Relaxed structures: MnTa on amorphous Al2O3

The learned potential PET-MAD made the oxide and the electrode by melting and quenching. DFT then relaxed the atoms toward forces of 0.1 eV/Å.

A periodic stack of oxide and electrode (Al58Mn40O87Ta40), relaxed in r2SCAN:
225
Lattice="10.5 0 0 0 10.5 0 0 0 26.3333" pbc="T T T"
O 10.024 9.883 0.032
O 4.407 10.305 0.029
Al 2.262 2.069 0.272
O 7.51 8.004 0.272
Al 9.856 2.963 0.512
O 1.889 5.6 0.533
Al 0.25 6.022 0.76
O 6.873 5.184 0.858
O 1.04 2.916 1.198
O 4.121 4.343 1.257
O 9.788 4.651 1.427
O 8.943 1.584 1.492
O 6.232 2.562 1.462
O 2.756 9.244 1.535
Al 9.89 0.05 1.679
Al 4.867 9.782 1.718
O 6.611 10.28 1.745
O 3.215 1.792 1.872
Al 7.26 8.583 1.946
Al 2.764 5.229 1.957
O 0.353 7.347 2.026
Al 7.301 1.331 2.176
Al 4.634 2.883 2.187
O 5.46 8.158 2.207
O 0.876 0.644 2.321
O 8.965 9.208 2.448
Al 1.875 8.07 2.537
Al 6.957 5.483 2.592
O 3.056 6.804 2.766
O 7.796 7.04 2.784
Al 1.389 2.496 2.912
Al 2.499 0.19 3.004
Al 9.539 4.356 3.147
Al 9.456 7.517 3.198
O 2.12 4.262 3.326
O 4.3 10.383 3.329
O 7.815 4.122 3.38
Al 4.648 7.191 3.46
O 5.504 5.676 3.563
O 10.351 2.963 3.816
O 5.25 3.103 3.824
O 7.287 1.393 3.943
O 9.841 5.841 3.929
O 1.674 9.214 3.877
O 2.159 1.495 4.203
Al 7.018 3.054 4.604
O 9.919 8.046 4.848
O 9.634 0.386 4.889
Al 4.815 4.462 4.918
O 4.602 8.205 4.919
Al 0.294 9.54 4.987
Al 4.856 9.957 4.986
Al 2.237 4.745 5.089
O 3.63 5.854 5.238
Al 10.046 2.08 5.326
Al 7.901 0.556 5.54
O 3.378 3.492 5.595
Al 9.985 6.391 5.607
Al 2.674 1.886 5.846
O 6.347 4.23 5.81
O 6.425 10.094 5.79
O 8.36 2.409 5.923
O 3.605 0.226 6.027
O 0.917 5.403 5.997
O 0.946 2.324 6.33
Al 4.135 7.168 6.306
O 8.518 6.137 6.538
O 0.837 9.771 6.606
O 5.596 6.512 7.031
Al 7.037 5.285 7.119
O 2.876 7.964 7.198
Al 2.503 9.704 7.213
Mn 0.918 5.551 7.939
Ta 6.725 9.749 8.105
Ta 4.1 1.185 8.212
Ta 9.897 9.914 8.219
Ta 8.011 1.91 8.299
Ta 1.343 2.286 8.353
Ta 9.362 6.869 8.411
Ta 5.729 6.923 9.018
Ta 5.559 3.438 9.238
Mn 4.538 9.285 9.221
Ta 9.931 4.232 9.333
Ta 1.85 7.767 9.295
Mn 2.263 0.257 9.359
Ta 2.568 4.68 9.542
Mn 9.893 1.477 9.578
Mn 7.29 5.01 9.717
Mn 7.773 8.088 9.656
Mn 8.045 10.436 10.195
Mn 10.03 8.695 10.259
Ta 5.756 0.956 10.453
Mn 0.795 6.027 10.636
Mn 3.893 6.99 10.745
Ta 3.217 1.941 10.932
Mn 4.977 5.021 10.898
Mn 5.868 9.01 10.901
Ta 7.901 2.899 11.039
Mn 0.928 10.369 10.951
Ta 8.91 6.221 11.216
Ta 0.771 2.867 11.495
Ta 3.266 9.409 11.557
Mn 6.543 6.949 11.664
Mn 8.103 8.734 12.063
Ta 9.47 0.64 12.219
Ta 2.752 4.64 12.324
Mn 2.509 7.166 12.314
Mn 7.018 0.413 12.462
Ta 0.241 8.369 12.513
Ta 5.263 3.244 12.614
Mn 7.119 4.796 12.655
Mn 0.421 5.889 12.884
Mn 1.706 0.352 13.155
Ta 4.628 0.603 13.254
Ta 9.456 3.986 13.281
Ta 4.782 6.305 13.338
Mn 2.728 2.223 13.657
Ta 8.134 6.815 13.974
Ta 5.885 8.771 14.021
Mn 8.426 9.751 14.1
Ta 7.576 2.183 14.157
Mn 1.229 3.939 14.258
Mn 0.09 1.548 14.377
Mn 2.179 6.333 14.408
Ta 2.882 8.822 14.518
Mn 3.577 4.352 14.737
Mn 5.931 4.626 14.921
Mn 10.412 5.911 15.051
Mn 4.887 2.362 15.215
Ta 10.348 8.594 15.193
Mn 8.124 4.596 15.27
Mn 6.394 0.333 15.383
Mn 3.82 0.311 15.611
Mn 2.32 2.602 15.885
Ta 1.243 0.353 16.173
Ta 9.974 3.222 16.158
Mn 6.54 6.272 16.221
Ta 4.084 6.827 16.184
Ta 8.867 0.558 16.282
Ta 7.706 8.514 16.374
Mn 7.112 2.844 16.589
Ta 1.807 4.947 16.678
Mn 1.44 7.548 16.7
Mn 5.165 9.163 16.689
Ta 4.686 4.034 17.039
Ta 9.239 6.083 17.037
Mn 5.628 1.324 17.202
Mn 7.184 4.747 17.721
Ta 2.942 9.189 17.697
Ta 3.252 1.7 17.905
Ta 10.146 8.773 17.928
Mn 6.802 10.175 17.887
Al 2.289 6.653 18.764
O 3.54 8.031 19.325
O 2.841 2.615 19.5
Al 5.28 8.73 19.514
O 7.013 4.717 19.621
Al 8.795 4.066 19.743
O 6.957 9.832 19.793
O 6.404 7.339 19.92
O 9.547 8.131 19.923
O 8.133 2.367 20.286
O 10.447 3.303 20.299
Al 7.831 8.331 20.314
O 1.624 6.828 20.395
Al 5.903 5.747 20.549
Al 7.148 0.933 20.661
Al 1.636 2.632 20.739
O 0.627 0.962 20.754
O 9.517 5.456 20.967
O 4.171 5.899 20.976
Al 10.472 6.966 20.955
Al 9.609 1.751 21.139
Al 3.219 7.719 21.138
O 4.725 8.931 21.252
O 5.618 1.021 21.483
O 8.585 0.293 21.611
O 2.151 9.113 21.719
O 1.8 4.21 21.852
Al 1.563 0.21 22.005
O 2.616 1.623 21.973
Al 0.007 4.317 22.021
O 7.748 8.201 22.079
Al 4.295 1.83 22.278
O 6.445 5.568 22.285
Al 3.286 5.058 22.39
O 4.646 3.539 22.531
O 10.027 2.668 22.621
O 0.16 7.28 22.739
Al 5.263 9.742 22.744
O 2.866 7.031 22.785
Al 6.721 7.143 23.082
Al 8.45 9.708 23.059
Al 6.18 4.083 23.279
Al 1.569 8.342 23.255
O 7.51 2.903 23.367
O 0.819 10.107 23.537
O 6.786 10.228 23.496
O 5.275 8.022 23.623
O 4.338 0.582 23.652
O 9.835 4.901 23.671
Al 9.467 6.629 24.04
Al 7.33 1.286 24.126
O 8.946 0.643 24.248
Al 9.303 3.213 24.154
O 3.47 5.256 24.201
O 9.039 8.497 24.195
Al 3.859 7.078 24.371
O 7.582 6.415 24.452
Al 0.126 0.529 24.95
O 2.576 8.348 24.882
O 5.814 4.254 25.034
Al 4.649 1.217 25.278
O 0.078 2.334 25.278
O 6.302 1.733 25.443
O 3.625 2.671 25.632
Al 4.167 4.628 25.698
O 1.831 0.535 25.83
O 8.468 3.407 25.79
O 4.833 6.531 25.835
O 9.986 6.879 25.789
Al 9.093 8.448 25.909
Al 6.619 6.496 25.985
Al 2.771 9.595 26.105
Al 6.792 3.44 26.286

A periodic stack of oxide and electrode (Al58Mn40O87Ta40), relaxed in r2SCAN:
225
Lattice="10.5 0 0 0 10.5 0 0 0 27.3432" pbc="T T T"
Al 2.901 6.217 0.087
O 6.287 3.575 0.213
Al 0.496 0.869 0.438
O 3.592 4.427 0.398
O 9.101 4.935 0.416
O 6.337 6.041 0.382
O 4.142 1.619 0.607
Al 5.923 1.899 0.558
O 1.841 10.177 0.615
Al 3.654 10.384 0.759
Al 2.926 2.886 0.868
Al 1.085 8.098 0.925
Al 7.4 4.762 1.003
O 1.204 6.203 0.953
Al 5.796 7.706 0.968
O 4.079 7.113 1.226
O 9.798 8.338 1.262
O 5.032 9.665 1.605
Al 10.273 5.482 1.651
O 0.037 1.37 2.132
O 6.334 1.556 2.262
O 6.745 7.756 2.447
O 8.111 9.896 2.389
O 1.949 8.277 2.48
O 2.512 2.736 2.605
O 7.534 4.223 2.643
O 9.139 6.351 2.721
Al 8.541 8.077 2.748
Al 6.342 10.272 2.662
O 0.357 4.356 2.872
Al 3.335 7.072 2.852
Al 9.296 0.481 3.118
Al 0.793 2.67 3.171
O 2.95 5.42 3.16
Al 6.837 2.821 3.564
Al 3.42 3.857 3.765
O 8.347 1.744 3.869
Al 8.367 5.271 3.99
Al 1.184 8.739 4.017
O 5.027 3.163 4.232
O 4.404 7.572 4.195
Al 6.276 7.754 4.209
O 10.243 9.823 4.195
O 6.06 9.68 4.287
Al 1.117 5.398 4.41
O 8.199 8.027 4.517
O 6.721 6.02 4.596
O 1.579 7.124 4.703
O 0.309 2.307 4.845
O 7.665 3.729 5.046
O 2.361 9.544 4.963
O 2.175 4.087 5.073
O 9.916 5.28 5.098
Al 9.035 2.44 5.433
Al 3.277 8.075 5.501
O 3.157 1.8 5.795
Al 6.788 4.988 6.04
Al 5.861 10.007 6.019
Al 9.982 10.113 6.038
Al 4.758 2.666 6.068
Al 1.63 2.762 6.227
O 8.804 0.872 6.319
O 5.808 1.259 6.329
Al 8.238 7.7 6.271
Al 2.782 0.142 6.428
O 4.202 9.439 6.389
O 6.708 8.522 6.569
O 0.981 0.206 6.722
O 5.355 4.275 6.683
O 8.106 5.982 6.783
O 9.646 8.582 6.863
O 9.289 3.316 6.976
Al 9.681 5.051 6.99
O 3.154 7.313 7.049
O 0.86 5.377 7.487
Al 2.367 6.166 8.098
Ta 8.645 1.72 8.333
Ta 5.704 0.976 8.489
Ta 4.063 8.698 8.513
Mn 6.365 8.942 8.457
Mn 5.603 4.72 8.628
Ta 0.753 0.849 8.65
Ta 10.002 8.338 8.993
Ta 1.904 3.443 9.07
Mn 0.209 5.978 9.333
Mn 4.49 3.195 9.433
Mn 7.008 3.239 9.507
Ta 3.231 0.927 9.678
Mn 9.953 3.357 9.668
Mn 5.703 6.819 9.659
Mn 7.405 0.307 10.003
Mn 3.457 5.265 10.023
Ta 8.343 5.681 9.997
Mn 7.799 8.443 10.059
Mn 9.614 10.468 10.403
Ta 1.879 7.328 10.666
Mn 1.637 9.759 10.719
Ta 5.098 9.48 10.988
Ta 5.597 1.783 11.349
Ta 0.879 1.777 11.39
Ta 8.487 2.708 11.4
Mn 3.201 3.194 11.384
Mn 4.454 7.069 11.402
Ta 5.936 4.602 11.515
Ta 0.406 4.743 11.537
Ta 9.649 7.838 11.774
Ta 6.855 7.307 12.035
Ta 7.535 10.204 12.431
Ta 3.238 0.67 12.595
Ta 2.97 5.426 12.726
Mn 3.078 8.229 12.725
Mn 1.139 9.52 12.723
Mn 9.787 0.364 13.238
Ta 8.652 5.348 13.246
Mn 0.769 7.11 13.333
Mn 2.075 3.108 13.428
Mn 4.462 3.186 13.434
Mn 5.409 0.827 13.786
Ta 9.965 2.807 13.806
Ta 7.016 2.996 13.753
Ta 5.189 8.813 13.875
Ta 5.344 5.795 14.076
Mn 9.484 8.971 14.176
Mn 1.289 0.937 14.333
Mn 7.708 7.803 14.32
Mn 0.786 4.969 14.475
Mn 3.046 9.871 14.757
Ta 7.494 0.289 15.122
Mn 3.464 1.856 15.055
Ta 2.479 7.055 15.13
Mn 3.172 4.389 15.208
Mn 0.877 9.01 15.25
Mn 10.104 6.614 15.476
Mn 1.335 2.872 15.699
Ta 7.412 5.797 15.844
Mn 5.07 0.183 16.1
Ta 5.515 3.109 16.053
Ta 10.165 0.678 16.17
Mn 6.015 8.076 16.169
Ta 9.238 3.734 16.374
Mn 3.929 8.574 16.492
Ta 8.654 8.492 16.648
Ta 4.525 5.808 16.943
Ta 2.406 0.476 16.976
Ta 1.451 5.277 17.134
Mn 3.127 3.101 17.264
Ta 7.476 1.377 17.509
Mn 9.208 6.027 17.528
Ta 0.883 8.255 17.498
Mn 6.404 9.544 17.692
Mn 4.726 1.325 17.787
Ta 0.696 2.61 18.077
Mn 2.939 7.422 18.166
Ta 6.85 4.276 18.272
Ta 6.853 7.021 18.391
Mn 4.196 9.644 18.366
Al 10.49 6.315 19.664
O 3.506 8.508 19.889
O 0.323 2.396 20.132
O 6.425 3.943 20.108
O 6.528 7.182 20.41
O 0.549 9.604 20.498
O 1.135 5.2 20.556
Al 10.363 0.775 20.697
Al 4.821 7.632 20.741
O 9.479 7.156 21.002
Al 2.126 8.982 20.972
O 4.339 5.893 21.099
O 8.827 0.048 21.169
Al 0.701 3.631 21.399
Al 5.638 4.697 21.422
Al 2.632 5.489 21.545
Al 9.52 8.918 21.545
Al 7.809 6.82 21.584
O 2.114 7.382 21.763
O 2.393 3.571 21.984
O 5.039 8.825 22.073
O 6.799 0.586 22.401
O 2.446 10.121 22.355
O 10.405 1.36 22.457
O 6.995 5.463 22.45
O 7.907 8.336 22.498
O 4.966 3.497 22.591
O 10.226 4.356 22.631
Al 8.549 1.087 22.805
Al 6.58 9.4 22.83
Al 5.902 1.986 22.897
O 10.436 9.22 23.039
Al 3.222 2.581 23.225
Al 4.041 9.823 23.244
O 4.354 1.16 23.317
Al 1.002 0.235 23.428
O 7.463 2.754 23.385
O 3.052 5.751 23.373
Al 2.217 7.279 23.5
Al 7.283 4.45 23.93
Al 10.371 5.265 24.045
O 1.807 1.705 24.149
O 0.615 6.9 24.2
O 3.201 8.522 24.259
O 8.629 0.402 24.43
O 5.711 9.564 24.362
Al 4.109 5.022 24.539
Al 10.343 8.528 24.642
O 3.286 3.495 24.841
O 8.718 5.05 24.812
O 5.83 4.68 25.006
O 1.089 9.805 25.113
Al 1.704 2.908 25.427
O 0.57 4.283 25.436
O 9.245 8.122 25.848
Al 2.579 9.129 25.802
Al 8.409 1.071 25.989
O 3.991 6.023 26.003
Al 5.861 9.814 26.065
Al 9.442 4.182 26.194
O 8.998 2.589 26.422
O 4.093 9.817 26.472
O 6.649 0.871 26.605
Al 5.246 4.916 26.813
O 2.096 7.81 26.821
O 9.449 0.122 27.159
O 1.536 2.301 27.154
O 6.849 8.737 27.15
Al 8.739 8.938 27.241

A periodic stack of oxide and electrode (Al58Mn40O87Ta40), relaxed in r2SCAN:
225
Lattice="10.5 0 0 0 10.5 0 0 0 26.9133" pbc="T T T"
O 6.043 0.143 0.146
O 4.566 2.581 0.098
O 4.023 5.493 0.069
O 10.105 7.511 0.15
Al 5.807 8.95 0.171
O 6.839 4.107 0.381
Al 5.142 4.209 0.56
O 7.481 8.355 0.663
O 0.393 1.871 0.78
Al 0.639 3.646 1.001
Al 5.681 1.484 1.105
Al 2.59 5.559 1.208
O 4.433 8.7 1.176
O 0.431 9.742 1.195
Al 7.882 3.669 1.682
O 1.309 6.656 1.82
O 2.229 3.867 1.889
O 9.649 4.129 1.932
Al 0.185 8.027 1.876
O 7.284 1.933 2.001
Al 0.67 0.723 2.143
O 4.869 4.143 2.381
Al 7.573 7.966 2.363
O 4.577 1.469 2.521
O 3.504 6.431 2.727
O 9.126 7.189 2.707
Al 4.477 7.908 2.674
Al 3.458 2.934 2.795
O 6.084 7.096 2.786
O 2.152 1.076 2.986
O 7.529 4.852 2.962
O 9.7 0.718 3.116
Al 7.918 0.72 3.155
Al 5.855 5.364 3.261
Al 9.319 5.435 3.341
O 7.372 9.471 3.333
Al 3.655 0.319 3.544
Al 1.897 6.688 3.542
O 1 8.298 3.635
O 4.118 9.104 3.956
O 0.503 5.614 4.12
O 3.078 3.186 4.548
Al 9.79 0.776 4.925
O 7.972 1.231 4.872
O 10.455 2.471 5.031
O 5.687 5.59 5.003
O 4.16 0.791 5.154
O 8.723 5.038 5.152
O 2.667 6.284 5.221
Al 0.331 8.838 5.173
Al 7.555 9.082 5.19
O 9.231 9.532 5.213
O 0.882 0.035 5.452
Al 1.588 2.945 5.496
Al 1.046 5.938 5.829
Al 4.514 9.513 5.804
Al 4.114 2.415 5.945
Al 9.473 3.659 5.933
Al 7.265 5.849 5.869
O 6.275 10.022 5.95
O 7.627 7.544 6.022
Al 4.213 6.026 6.101
O 0.376 7.482 6.304
Al 7.075 1.154 6.503
O 0.686 4.294 6.466
O 4.815 7.697 6.55
O 5.779 2.392 6.582
O 2.451 1.998 6.737
O 4.207 4.296 6.766
O 3.027 9.632 6.812
O 8.429 2.717 6.91
Al 1.671 0.324 7.009
O 6.982 5.083 7.406
Al 5.884 3.697 7.895
Mn 7.68 8.025 8.119
Ta 0.49 7.644 8.401
Ta 1.153 4.316 8.618
Mn 3.506 4.482 8.556
Ta 5.298 7.76 8.568
Ta 8.533 2.253 8.826
Ta 2.837 9.258 8.838
Ta 2.74 1.795 9.27
Ta 7.724 5.683 9.324
Ta 7.36 10.147 9.355
Ta 10.352 10.427 9.443
Ta 2.885 6.526 9.665
Mn 9.06 8.001 9.748
Mn 0.385 2.352 9.959
Mn 4.81 10.133 10.003
Mn 4.792 3.23 10.134
Mn 0.194 5.953 10.129
Mn 6.025 1.497 10.298
Mn 5.202 5.537 10.325
Mn 7.051 3.652 10.369
Mn 9.569 4.125 10.386
Mn 2.007 0.027 10.727
Mn 0.926 8.371 10.791
Ta 2.661 4.009 11.115
Ta 6.727 7.869 11.077
Ta 8.593 1.603 11.573
Mn 9.144 9.264 11.624
Ta 3.833 8.523 11.671
Ta 9.232 6.591 12.137
Ta 3.711 1.222 12.171
Mn 0.296 4.074 12.184
Mn 4.369 5.992 12.232
Ta 0.931 1.669 12.269
Mn 6.868 5.77 12.312
Ta 1.641 6.455 12.386
Ta 6.302 10.377 12.417
Mn 8.342 3.998 12.505
Ta 5.447 3.597 12.573
Ta 1.469 9.434 13.011
Mn 5.688 7.872 13.524
Mn 7.713 8.287 13.63
Ta 9.116 10.402 13.829
Ta 2.907 3.955 13.974
Mn 10.436 5.093 14.029
Ta 7.164 1.951 14.158
Mn 4.102 9.772 14.156
Mn 5.595 5.622 14.393
Ta 3.372 7.26 14.362
Ta 9.93 2.637 14.52
Mn 7.708 4.46 14.5
Mn 4.651 1.465 14.558
Ta 10.389 7.726 14.739
Ta 2.16 1.093 14.881
Mn 8.062 6.541 14.94
Mn 6.383 10.117 15.036
Mn 5.581 3.499 15.453
Mn 2.117 8.954 15.629
Mn 1.642 6.215 15.735
Mn 0.137 10.242 15.845
Mn 1.498 3.669 15.869
Mn 8.39 8.953 15.943
Ta 5.78 7.842 16.027
Mn 8.356 0.769 16.16
Mn 8.067 3.074 16.438
Ta 9.781 5.174 16.355
Ta 3.997 5.344 16.371
Mn 4.18 10.307 16.502
Mn 6.108 1.567 16.646
Ta 3.5 2.49 16.846
Ta 6.726 5.101 17.029
Ta 0.29 2.12 17.224
Mn 2.035 10.389 17.231
Ta 8.298 7.3 17.594
Ta 3.283 7.789 17.572
Mn 9.593 10.288 17.719
Ta 0.471 7.845 17.753
Ta 6.259 10.025 17.863
Ta 1.729 5.103 17.952
Mn 8.772 4.112 18.207
Ta 8.145 1.643 18.57
Al 0.964 9.916 19.612
O 3.593 7.943 19.679
Al 7.093 4.17 19.919
O 0.784 8.13 19.899
O 5.418 10.288 19.869
O 8.651 3.22 20.042
O 1.712 5.268 20.082
Al 2.144 7.007 20.155
O 2.528 10.414 20.532
O 5.853 2.96 20.629
Al 4.039 9.402 20.565
O 7.911 1.003 20.677
O 0.62 2.538 20.695
O 10.319 0.212 20.806
Al 6.179 1.093 20.824
Al 8.729 6.701 20.779
O 2.983 2.835 20.981
Al 9.465 1.96 21.129
O 7.413 5.481 21.143
Al 1.536 3.938 21.159
O 8.308 8.322 21.197
Al 1.902 1.382 21.255
Al 4.435 3.605 21.477
O 4.642 5.374 21.677
Al 9.381 9.511 21.762
O 2.354 6.983 22.003
O 4.411 8.808 22.23
O 9.812 6.362 22.301
O 5.538 0.891 22.444
Al 6.284 5.324 22.455
Al 4.08 6.963 22.64
O 0.4 8.944 22.654
O 9.595 2.631 22.819
Al 0.815 7.28 22.816
O 1.536 4.066 22.95
O 1.484 1.116 22.951
O 6.733 3.79 23.202
O 4.315 3.334 23.253
O 5.918 6.81 23.279
O 9.06 10.414 23.271
Al 5.675 2.197 23.72
Al 4.857 10.02 23.656
Al 0.804 2.561 23.848
Al 0.344 10.403 23.772
Al 8.29 3.211 23.87
Al 2.994 4.246 24.004
Al 9.371 6.109 24.063
O 3.568 5.958 24.235
O 6.556 9.539 24.291
O 7.325 1.82 24.517
O 0.519 6.647 24.491
Al 6.646 7.791 24.488
Al 7.951 0.175 24.617
O 4.56 1.081 24.654
O 9.003 4.566 24.654
O 3.821 8.928 24.73
O 8.335 7.417 24.868
O 0.053 1.422 24.983
O 2.362 2.983 25.083
O 0.866 9.525 25.237
Al 3.977 6.886 25.735
Al 3.427 1.736 25.833
Al 2.509 9.29 25.818
O 5.634 7.54 25.92
O 8.928 10.113 26.013
Al 0.878 6.633 26.22
Al 0.335 0.391 26.428
O 2.422 7.536 26.367
Al 8.801 8.397 26.358
O 2.467 0.43 26.512
O 1.193 5.005 26.845

A periodic stack of oxide and electrode (Al58Mn40O87Ta40), relaxed in r2SCAN:
225
Lattice="10.5 0 0 0 10.5 0 0 0 27.3336" pbc="T T T"
Al 3.642 1.456 0.065
O 4.511 3.018 0.063
O 4.984 0.149 0.318
O 5.612 7.718 0.351
Al 9.261 5.516 0.468
Al 2.069 5.607 0.471
Al 4.351 9.011 0.527
Al 6.106 3.442 0.707
O 8.618 3.827 0.738
Al 9.707 9.833 0.666
Al 6.683 0.2 0.789
O 1.097 9.767 0.835
O 7.027 1.926 0.858
O 9.773 1.082 0.983
O 0.407 5.208 0.953
O 8.148 6.645 0.98
O 2.253 7.29 0.994
Al 1.185 1.038 1.417
O 5.711 5.009 1.621
Al 6.581 6.703 1.585
Al 8.694 2.292 1.699
O 3.077 1.467 1.903
O 2.582 4.715 1.991
O 3.897 9.112 2.242
O 9.289 9.124 2.201
O 6.624 9.901 2.385
O 0.579 2.576 2.471
Al 0.848 4.323 2.513
Al 4.196 4.948 2.649
Al 2.872 7.721 2.603
O 0.927 0.133 3.22
O 4.188 6.62 3.195
O 6.865 7.417 3.212
O 7.968 2.338 3.254
Al 0.176 9.039 3.324
Al 3.714 2.064 3.434
Al 7.916 9.025 3.384
Al 5.113 9.842 3.386
O 1.487 7.83 3.673
O 5.127 1.065 3.848
O 4.585 3.644 3.755
O 10.365 4.774 3.822
Al 0.8 1.665 4.029
Al 6.851 1.614 4.346
Al 5.507 7.156 4.358
O 9.348 8.515 4.442
O 2.351 2.388 4.547
O 7.684 0.038 4.724
O 5.138 8.774 4.715
O 2.423 5.333 4.948
O 5.918 5.682 5.323
Al 1.722 6.876 5.27
O 10.296 1.405 5.38
Al 5.242 3.975 5.45
Al 10.1 4.842 5.519
O 6.507 2.765 5.717
Al 2.351 3.804 5.754
Al 8.946 0.392 5.897
O 0.077 6.548 5.916
Al 9.491 7.921 6.072
O 8.522 4.543 6.247
O 2.468 8.053 6.273
O 0.679 3.674 6.403
O 3.914 3.561 6.512
Al 7.278 5.77 6.564
O 7.984 7.348 6.724
O 9.771 9.543 6.729
O 8.626 1.716 7.061
Al 10.458 2.148 7.159
Al 7.571 3.155 7.278
O 1.157 0.886 7.618
O 6.538 4.717 7.79
Ta 2.967 8.005 8.118
Al 0.349 9.806 8.17
Mn 3.844 3.881 8.468
Ta 7.767 8.225 8.736
Ta 2.97 0.829 8.809
Ta 5.167 6.062 8.814
Mn 5.317 8.517 8.888
Mn 2.665 5.475 9.098
Ta 0.415 3.896 9.441
Ta 0.612 6.941 9.384
Ta 6.836 0.193 9.761
Mn 0.779 1.272 9.808
Mn 2.693 3.073 10.059
Mn 1.666 9.275 10.077
Mn 9.442 9.529 10.136
Mn 4.367 9.852 10.211
Ta 7.356 4.43 10.347
Mn 8.565 6.904 10.496
Ta 9.001 1.748 10.675
Ta 5.076 2.403 10.684
Mn 4.394 4.992 10.807
Ta 3.263 7.595 10.944
Ta 6.137 7.389 11.043
Mn 9.675 4.926 11.095
Ta 2.801 0.776 11.585
Ta 1.745 5.295 11.622
Ta 0.059 7.746 11.824
Mn 0.303 10.403 11.837
Mn 5.728 10.473 11.887
Ta 8.081 9.376 12.142
Ta 0.662 2.654 12.224
Mn 7.028 1.787 12.331
Mn 3.443 3.548 12.431
Ta 5.904 4.506 12.735
Ta 8.232 6.28 12.848
Mn 1.963 8.742 12.777
Mn 8.818 3.482 12.866
Ta 4.095 9.461 13.427
Mn 0.055 4.967 13.524
Mn 6.161 7.883 13.516
Ta 9.243 0.906 13.735
Ta 4.636 1.889 13.74
Ta 3.682 6.566 13.728
Mn 2.229 3.667 14.092
Mn 0.898 6.798 14.113
Mn 10.437 9.052 14.099
Ta 1.742 0.658 14.248
Ta 6.525 0.138 14.585
Ta 7.33 3.09 14.792
Mn 6.422 6.258 14.996
Ta 4.531 4.339 15.201
Ta 8.244 8.512 15.216
Ta 0.013 2.772 15.416
Ta 9.088 5.447 15.417
Mn 5.137 8.404 15.501
Ta 2.336 8.512 15.648
Mn 3.996 0.158 15.873
Mn 2.901 2.524 16.008
Ta 1.728 5.346 16.009
Mn 10.349 10.272 15.963
Mn 8.369 0.95 16.241
Mn 10.477 7.542 16.395
Ta 5.459 1.981 16.75
Mn 4.258 6.542 16.667
Mn 1.905 0.661 16.97
Mn 6.341 10.046 17.045
Mn 8.6 2.958 17.12
Ta 6.586 4.844 17.076
Mn 6.507 7.743 17.114
Mn 10.086 4.524 17.559
Mn 1.558 3.359 17.732
Mn 2.522 7.082 17.686
Ta 8.68 6.985 17.798
Ta 4.092 9.17 17.838
Mn 8.865 9.511 17.829
Ta 3.866 4.268 17.998
Ta 0.744 9.036 18.175
Mn 3.439 1.121 18.305
Ta 10.367 1.549 18.291
Mn 5.679 6.554 18.532
Ta 7.646 0.813 18.709
O 9.457 5.601 19.129
Al 10.189 4.013 19.928
O 4.122 4.033 19.996
O 0.881 7.94 19.974
Al 2.624 2.962 20.194
O 0.026 2.215 20.343
Al 10.163 6.697 20.31
O 3.217 1.278 20.355
O 8.086 0.712 20.841
O 6.431 5.923 20.789
O 8.759 7.551 20.936
Al 8.73 9.46 20.896
O 0.482 5.294 21.005
O 8.612 3.734 21.079
Al 4.868 5.088 21.136
Al 9.1 2.032 21.329
Al 1.233 8.673 21.504
O 3.605 6.249 21.628
O 2.864 9.262 21.637
Al 7.358 4.692 21.784
Al 7.195 7.314 21.844
Al 3.601 0.452 21.852
O 2.315 3.773 21.852
Al 1.971 5.54 21.967
O 10.326 9.613 22.04
O 5.819 3.905 22.233
O 7.56 9.1 22.345
Al 3.827 7.873 22.418
O 1.296 7.207 22.519
O 5.577 7.756 22.524
O 3.752 1.94 22.838
O 7.761 5.949 23.001
O 9.474 2.05 23.052
O 4.617 10.132 23.095
Al 6.114 9.279 23.328
Al 5.314 2.599 23.4
Al 2.786 3.388 23.541
Al 10.233 9.458 23.823
O 6.674 1.654 23.891
O 10.177 5.068 23.927
O 2.315 5.345 23.859
Al 10.257 3.301 24.126
Al 0.794 6.52 24.142
O 3.377 7.976 24.13
O 9.874 7.694 24.208
Al 8.314 1.367 24.256
O 1.389 2.654 24.438
O 4.316 3.588 24.514
Al 8.723 6.275 24.481
O 1.079 10.223 24.646
O 8.778 10.18 24.611
Al 3.896 9.598 24.914
Al 3.177 6.439 25.143
O 5.658 9.063 25.098
O 9.014 2.65 25.334
Al 1.792 1.142 25.391
O 4.966 6.142 25.399
O 7.624 7.461 25.384
O 3.524 0.773 25.503
O 1.506 6.984 25.758
Al 5.951 7.484 25.889
Al 8.552 8.88 25.88
Al 4.676 4.367 26.04
O 8.951 5.335 26.042
Al 8.182 3.79 26.328
O 6.478 4.078 26.396
O 3.102 5.133 26.515
O 3.223 8.877 26.529
O 10.081 8.611 26.71
Al 1.453 8.437 26.961
O 1.814 1.618 27.105
O 7.929 9.866 27.214
